Relaxed structures from a DFT study of an N dangling bond (backed by two Si) near the interface of Si3N4 on the polar faces of Al0.25Ga0.75N

They can include metastable forms and reference structures, such as a clean host or a free molecule. Learned potentials proposed many of the starting structures, and made any amorphous part.

A reaction's end (Al20Ga55H22N146Si50, charge +1), relaxed in HSE06:
293
Lattice="11.4786 0 0 -0.4415 11.4701 0 -0.3003 -0.2072 23.7841" pbc="T T T"
H 7.282 10.306 0.027
N 10.196 1.194 0.48
N 0.031 6.629 0.533
N 9.164 4.394 0.661
N 6.091 5.008 0.739
N 6.992 1.966 0.789
N 3.841 2.713 0.814
N 0.749 3.515 0.841
N 2.12 8.895 0.846
N 10.56 9.678 0.831
N 4.302 11.069 0.774
N 3.098 5.8 0.949
N 8.302 7.366 0.92
N 5.242 8.034 0.911
N 1.635 0.413 0.953
N 7.467 10.412 1.012
Ga 8.738 2.491 1.25
Ga 10.135 7.856 1.339
Al 9.248 10.962 1.326
Ga 6.536 0.267 1.432
Ga 3.36 0.893 1.433
Al 0.404 1.672 1.363
Ga 5.691 3.18 1.396
Ga 10.943 4.865 1.389
Ga 7.831 5.565 1.433
Al 4.763 6.258 1.442
Ga 1.787 7.045 1.372
Al 0.837 10.186 1.425
Ga 2.583 4.089 1.453
Ga 3.897 9.32 1.498
Ga 6.983 8.622 1.55
N 9.222 10.934 3.24
N 0.353 1.752 3.275
N 8.787 2.512 3.254
N 10.958 4.843 3.302
N 10.098 7.839 3.296
N 0.858 10.074 3.332
N 6.523 0.202 3.375
N 3.491 0.954 3.379
N 5.661 3.317 3.352
N 2.575 4.05 3.399
N 7.822 5.542 3.358
N 4.825 6.324 3.366
N 1.73 7.108 3.367
N 3.894 9.318 3.421
N 6.944 8.61 3.455
Ga 1.685 0.445 3.917
Ga 10.093 1.239 3.944
Ga 6.994 2.01 3.932
Ga 9.198 4.284 3.949
Al 3.04 5.825 3.915
Ga 10.543 9.646 3.933
Ga 3.902 2.752 3.988
Ga 0.8 3.519 3.959
Al 6.085 5.052 3.971
Ga -0.037 6.604 3.988
Ga 8.326 7.337 3.976
Al 5.211 8.074 4.015
Al 2.136 8.85 3.996
Ga 7.448 10.431 3.974
Ga 4.34 11.14 4.036
N 2.996 5.841 5.844
N 1.692 0.461 5.891
N 10.09 1.226 5.897
N 6.982 1.957 5.905
N 3.892 2.749 5.931
N 0.771 3.545 5.915
N 9.247 4.299 5.9
N 6.102 5.04 5.858
N -0.036 6.558 5.938
N 8.328 7.36 5.913
N 5.187 8.129 5.896
N 2.161 8.852 5.898
N 10.528 9.652 5.883
N 7.415 10.456 5.926
N 4.363 11.129 5.987
Al 6.54 0.213 6.535
Ga 0.381 1.738 6.548
Ga 8.755 2.499 6.511
Ga 5.664 3.258 6.534
Ga 2.566 4.051 6.516
Al 10.979 4.802 6.516
Ga 7.868 5.559 6.493
Ga 4.769 6.32 6.51
Al 1.718 7.093 6.483
Ga 10.108 7.873 6.526
Ga 6.97 8.645 6.506
Al 3.89 9.366 6.525
Ga 0.826 10.146 6.54
Ga 9.202 10.915 6.545
Ga 3.45 0.963 6.564
N 6.526 0.22 8.444
N 10.988 4.793 8.414
N 7.821 5.559 8.431
N 1.723 7.097 8.375
N 3.918 9.337 8.422
N 3.419 1.001 8.531
N 0.411 1.704 8.519
N 8.748 2.504 8.458
N 5.628 3.285 8.499
N 2.609 4.009 8.481
N 4.823 6.319 8.473
N 10.099 7.912 8.469
N 6.94 8.634 8.455
N 0.838 10.192 8.514
N 9.197 10.915 8.502
Ga 9.194 4.316 9.015
Al 6.102 5.039 9.043
Ga -0.042 6.607 9.012
Ga 8.309 7.365 9.009
Al 5.218 8.093 9.025
Ga 10.084 1.238 9.096
Ga 6.975 1.996 9.095
Al 3.892 2.758 9.101
Ga 0.84 3.517 9.118
Ga 3.018 5.818 9.079
Ga 2.146 8.86 9.098
Ga 7.409 10.417 9.095
Ga 4.305 11.139 9.08
Al 1.708 0.455 9.155
Ga 10.552 9.693 9.176
N 9.191 4.324 10.94
N 6.124 5.013 10.943
N -0.021 6.652 10.938
N 8.337 7.392 10.922
N 5.207 8.091 10.918
N 10.062 1.3 11.04
N 3.9 2.767 11.01
N 2.963 5.852 11.03
N 4.257 11.056 11.037
N 1.668 0.454 11.073
N 7.031 1.981 11.085
N 0.819 3.502 11.122
N 2.168 8.813 11.073
N 7.398 10.433 11.077
N 10.546 9.757 11.2
Ga 10.968 4.874 11.501
Ga 4.777 6.282 11.549
Ga 6.43 0.186 11.649
Al 0.345 1.713 11.633
Al 8.791 2.589 11.558
Ga 5.667 3.243 11.593
Ga 7.861 5.629 11.568
Ga 10.095 7.904 11.594
Ga 6.979 8.603 11.56
Al 3.914 9.265 11.588
Ga 3.441 0.971 11.725
Al 1.664 7.078 11.664
Ga 9.125 11.031 11.724
Ga 2.604 4.069 11.761
Ga 0.929 10.126 11.841
H 0.226 1.51 13.216
H 3.563 1.106 13.3
N 8.988 2.96 13.36
N 10.803 5.223 13.426
N 6.034 0.112 13.541
N 8.076 5.772 13.487
N 5.021 6.127 13.455
N 1.395 7.16 13.543
N 9.99 7.824 13.493
N 6.984 8.297 13.456
N 2.966 4.323 13.641
N 4.055 8.701 13.553
N 9.025 0.01 13.791
N 5.624 3.203 13.773
H -0.018 4.55 13.847
N 1.564 9.837 13.821
H 6.581 3.542 13.938
Si 9.176 4.585 13.906
H 4.257 9.639 13.928
Si 8.397 7.413 13.998
Si 5.494 7.636 14.034
Si -0.214 6.85 14.104
Si 4.555 4.689 14.209
H 0.447 2.663 14.282
Si 2.378 8.353 14.308
H 9.307 10.954 14.33
Si 5.795 1.526 14.525
Si 8.924 1.738 14.528
Si 6.973 11.229 14.515
N 0.548 3.422 14.966
Si 2.15 3.953 15.077
Si 0.854 10.576 15.111
N 7.38 1.427 15.175
N 1.45 0.785 15.374
N 3.277 2.728 15.638
N 9.247 4.346 15.568
N 10.634 10.614 15.553
N 5.692 7.66 15.749
N 8.472 7.841 15.715
N 10.123 1.857 15.768
N 6.621 10.18 15.792
N -0.371 6.796 15.862
Si 10.639 3.481 16.015
N 4.699 4.788 15.954
N 2.803 8.057 16.006
Si -0.156 0.77 16.156
N 4.887 0.823 16.207
Si 2.833 1.254 16.215
H 9.045 5.113 16.19
N 1.961 5.255 16.262
Si 7.052 8.571 16.292
Si 9.817 7.573 16.747
Si 4.369 7.929 16.731
Si 4.419 3.284 16.774
N 1.273 10.027 16.751
Si 5.403 10.807 16.884
H 7.496 2.723 16.962
Si 0.498 5.76 17.009
Si 3.455 5.388 17.07
Si -0.377 10.174 17.17
N 5.166 1.824 17.296
N 4.248 9.597 17.329
H 7.558 3.299 17.43
Si 2.504 9.169 17.444
N 11.086 4.214 17.469
H 6.834 6.04 17.689
N 2.384 1.421 17.816
N 10.294 8.896 17.811
N -0.176 0.287 17.874
N 9.416 6.427 17.94
N 4.064 6.708 17.945
N 7.075 8.774 18.01
N 6.914 0.101 18.07
H 1.687 0.764 18.143
N 3.522 3.978 18.059
N 0.608 6.753 18.44
H 8.801 2.141 18.465
Si 7.949 6.002 18.652
Si 2.625 2.753 18.834
Si 7.412 10.337 18.783
Si 5.84 1.182 18.925
Si 10.088 3.887 18.918
N 9.665 2.207 18.998
N 8.387 4.45 19.214
Si 10.574 6.515 19.232
N 2.121 8.848 19.179
Si 10.362 0.68 19.315
N 8.997 10.655 19.398
Si 10.12 9.28 19.514
Si 6.497 8.119 19.578
Si 4.271 6.294 19.675
N 4.949 -0.098 19.786
Si 1.604 7.265 19.788
N 6.319 2.53 19.94
N 1.263 3.045 19.852
N 10.94 4.989 19.938
N 3.752 2.285 19.998
N 5.415 4.929 20.001
N 2.568 5.86 20.119
N 7.493 6.857 20.099
N 4.886 7.933 20.116
Si 7.098 4.05 20.242
N 9.891 7.761 20.182
N 6.641 9.74 20.188
N 2.125 0.308 20.371
Si 1.722 10.057 20.429
Si 4.857 3.384 20.535
Si 1.115 4.668 20.495
N -0.017 9.87 20.454
Si 3.757 0.718 20.655
Si 4.773 9.723 20.669
Si 1.126 1.592 20.93
N 10.991 0.916 21.018
H -0.375 10.683 20.971
Si 8.686 7.357 21.331
N 0.695 7.349 21.398
H 0.158 8.214 21.355
N 3.138 9.879 21.523
Si 7.261 10.076 21.788
N 8.369 0.264 22.038
N 7.346 4.235 21.985
N 4.532 3.614 22.215
N 0.769 4.826 22.199
N 9.53 6.006 22.209
N 8.193 8.722 22.185
N 4.081 0.927 22.321
N 5.525 10.138 22.257
H 7.583 0.783 22.446
Si 9.812 1.239 22.4
N 1.676 2.295 22.402
N 10.119 3.017 22.38
H 5.518 6.107 22.363
Si -0.18 6.231 22.504
Si 8.955 4.371 22.669
Si 5.778 4.711 22.769
Si 4.049 10.819 22.816
Si 3.435 2.403 22.879
Si 0.372 3.34 22.907
H 1.889 8.678 23.61
H 10.214 9.455 23.593
H 7.948 7.33 23.697
H 4.974 7.883 23.676
